Relaxed crystal structures

Ni2Al2Ge2O9 (P-3c1), relaxed in r2SCAN+U:
{"group": "P-3c1", "cell": {"a": 4.907, "c": 13.176}, "sites": [["Al", "4d", "1/3", "2/3", 0.0142], ["Ni", "4d", "1/3", "2/3", 0.3117], ["Ge", "4c", 0, 0, 0.1473], ["O", "6f", 0.2835, 0, 0.25], ["O", "12g", 0.0138, 0.3475, 0.9208]]}

Ni2Cr2Ge2O9 (P-3c1), relaxed in r2SCAN+U:
{"group": "P-3c1", "cell": {"a": 4.976, "c": 13.377}, "sites": [["Cr", "4d", "1/3", "2/3", 0.0109], ["Ni", "4d", "1/3", "2/3", 0.3101], ["Ge", "4c", 0, 0, 0.1496], ["O", "6f", 0.2829, 0, 0.25], ["O", "12g", 0.0178, 0.3426, 0.9167]]}

Ni2Cr2Ti2O9 (P-3c1), relaxed in r2SCAN+U:
{"group": "P-3c1", "cell": {"a": 5.009, "c": 13.731}, "sites": [["Cr", "4d", "1/3", "2/3", 0.0102], ["Ni", "4d", "1/3", "2/3", 0.3125], ["Ti", "4c", 0, 0, 0.1486], ["O", "6f", 0.2896, 0, 0.25], ["O", "12g", 0.0182, 0.3492, 0.9192]]}

Ni2Cr2Ge2O9 (P-3c1), relaxed in r2SCAN+U:
{"group": "P-3c1", "cell": {"a": 4.965, "c": 13.676}, "sites": [["Ge", "4d", "1/3", "2/3", 0.0123], ["Ni", "4d", "1/3", "2/3", 0.3077], ["Cr", "4c", 0, 0, 0.1533], ["O", "6f", 0.2886, 0, 0.25], ["O", "12g", 0.0146, 0.3668, 0.9237]]}

Ni2Cr2Ge2O9 (P-3c1), relaxed in r2SCAN+U:
{"group": "P-3c1", "cell": {"a": 4.979, "c": 13.533}, "sites": [["Ni", "4d", "1/3", "2/3", 0.0234], ["Ge", "4d", "1/3", "2/3", 0.3238], ["Cr", "4c", 0, 0, 0.1525], ["O", "6f", 0.3256, 0, 0.25], ["O", "12g", 0.0431, 0.3619, 0.9095]]}

Ni2Cr2Ge2O9 (P-3c1), relaxed in HSE06:
{"group": "P-3c1", "cell": {"a": 4.962, "c": 13.344}, "sites": [["Cr", "4d", "1/3", "2/3", 0.0106], ["Ni", "4d", "1/3", "2/3", 0.3102], ["Ge", "4c", 0, 0, 0.1496], ["O", "6f", 0.2824, 0, 0.25], ["O", "12g", 0.0175, 0.3425, 0.9171]]}

Ni2Ga2Ge2O9 (P-3c1), relaxed in r2SCAN+U:
{"group": "P-3c1", "cell": {"a": 4.986, "c": 13.326}, "sites": [["Ga", "4d", "1/3", "2/3", 0.0201], ["Ni", "4d", "1/3", "2/3", 0.3114], ["Ge", "4c", 0, 0, 0.1494], ["O", "6f", 0.2828, 0, 0.25], ["O", "12g", 0.0201, 0.3441, 0.9174]]}

Ni2Mn2Cr2O9 (P-3c1), relaxed in r2SCAN+U:
{"group": "P-3c1", "cell": {"a": 4.956, "c": 13.427}, "sites": [["Cr", "4d", "1/3", "2/3", 0.0122], ["Ni", "4d", "1/3", "2/3", 0.3125], ["Mn", "4c", 0, 0, 0.152], ["O", "6f", 0.2844, 0, 0.25], ["O", "12g", 0.0187, 0.347, 0.917]]}
